Relaxed crystal structures

RhTa2O6 (P42/mnm), relaxed in r2SCAN:
{"group": "P4_2/mnm", "cell": {"a": 4.881, "c": 8.902}, "sites": [["Rh", "2a", 0, 0, 0], ["Ta", "4e", 0, 0, 0.3291], ["O", "4f", 0.319, 0.319, 0], ["O", "8j", 0.2924, 0.2924, 0.3261]]}

La3Rh2O7 (Cmc21), relaxed in r2SCAN:
{"group": "Cmc2_1", "cell": {"a": 20.207, "b": 5.41, "c": 6.081}, "sites": [["La", "4a", 0, 0.7275, 0.055], ["La", "8b", 0.1811, 0.755, 0.8939], ["Rh", "8b", 0.0984, 0.2504, -0.0279], ["O", "4a", 0, 0.8496, 0.4411], ["O", "8b", 0.0779, 0.4362, 0.2747], ["O", "8b", 0.1167, 0.0658, 0.6708], ["O", "8b", 0.2025, 0.3118, -0.014]]}

RhMo2O6 (P42/mnm), relaxed in r2SCAN:
{"group": "P4_2/mnm", "cell": {"a": 4.732, "c": 8.729}, "sites": [["Rh", "2a", 0, 0, 0], ["Mo", "4e", 0, 0, 0.3462], ["O", "4f", 0.2887, 0.2887, 0], ["O", "8j", 0.2896, 0.2896, 0.3269]]}

RhNb2O6 (P42/mnm), relaxed in r2SCAN:
{"group": "P4_2/mnm", "cell": {"a": 4.772, "c": 9.072}, "sites": [["Rh", "2a", 0, 0, 0], ["Nb", "4e", 0, 0, 0.3352], ["O", "4f", 0.3052, 0.3052, 0], ["O", "8j", 0.2978, 0.2978, 0.3292]]}

Rh3Nb4O14 (P42/mnm), relaxed in r2SCAN:
{"group": "P4_2/mnm", "cell": {"a": 4.738, "c": 21.125}, "sites": [["Rh", "2a", 0, 0, 0], ["Rh", "4e", 0, 0, 0.2837], ["Nb", "4e", 0, 0, 0.1478], ["Nb", "4e", 0, 0, 0.4297], ["O", "4f", 0.3027, 0.3027, 0], ["O", "8j", 0.3022, 0.3022, 0.1424], ["O", "8j", 0.2963, 0.2963, 0.2885], ["O", "8j", 0.3009, 0.3009, 0.426]]}

Rh3Ta4O12 (Immm), relaxed in r2SCAN:
{"group": "Immm", "cell": {"a": 7.595, "b": 7.606, "c": 7.644}, "sites": [["Rh", "2a", 0, 0, 0], ["Rh", "2b", 0, 0.5, 0.5], ["Rh", "2c", 0.5, 0.5, 0], ["Ta", "8k", 0.25, 0.25, 0.25], ["O", "8l", 0, 0.2065, 0.1807], ["O", "8m", 0.32, 0, 0.2071], ["O", "8n", 0.3093, 0.3062, 0]]}

RhTc2O6 (P42/mnm), relaxed in r2SCAN:
{"group": "P4_2/mnm", "cell": {"a": 4.595, "c": 9.195}, "sites": [["Rh", "2a", 0, 0, 0], ["Tc", "4e", 0, 0, 0.3336], ["O", "4f", 0.3069, 0.3069, 0], ["O", "8j", 0.3024, 0.3024, 0.3296]]}

RhTc2O6 (P42/mnm), no spin, relaxed in r2SCAN:
{"group": "P4_2/mnm", "cell": {"a": 4.526, "c": 9.366}, "sites": [["Rh", "2a", 0, 0, 0], ["Tc", "4e", 0, 0, 0.3348], ["O", "4f", 0.3151, 0.3151, 0], ["O", "8j", 0.2975, 0.2975, 0.3269]]}

RhTc2O6 (P42/mnm), no spin, relaxed in r2SCAN:
{"group": "P4_2/mnm", "cell": {"a": 4.706, "c": 8.557}, "sites": [["Rh", "2a", 0, 0, 0], ["Tc", "4e", 0, 0, 0.345], ["O", "4f", 0.287, 0.287, 0], ["O", "8j", 0.2935, 0.2935, 0.327]]}

RhTc2O6 (P-31m), relaxed in r2SCAN:
{"group": "P-31m", "cell": {"a": 4.741, "c": 4.755}, "sites": [["Rh", "1a", 0, 0, 0], ["Tc", "2d", "1/3", "2/3", 0.5], ["O", "6k", 0.3291, 0, 0.2543]]}
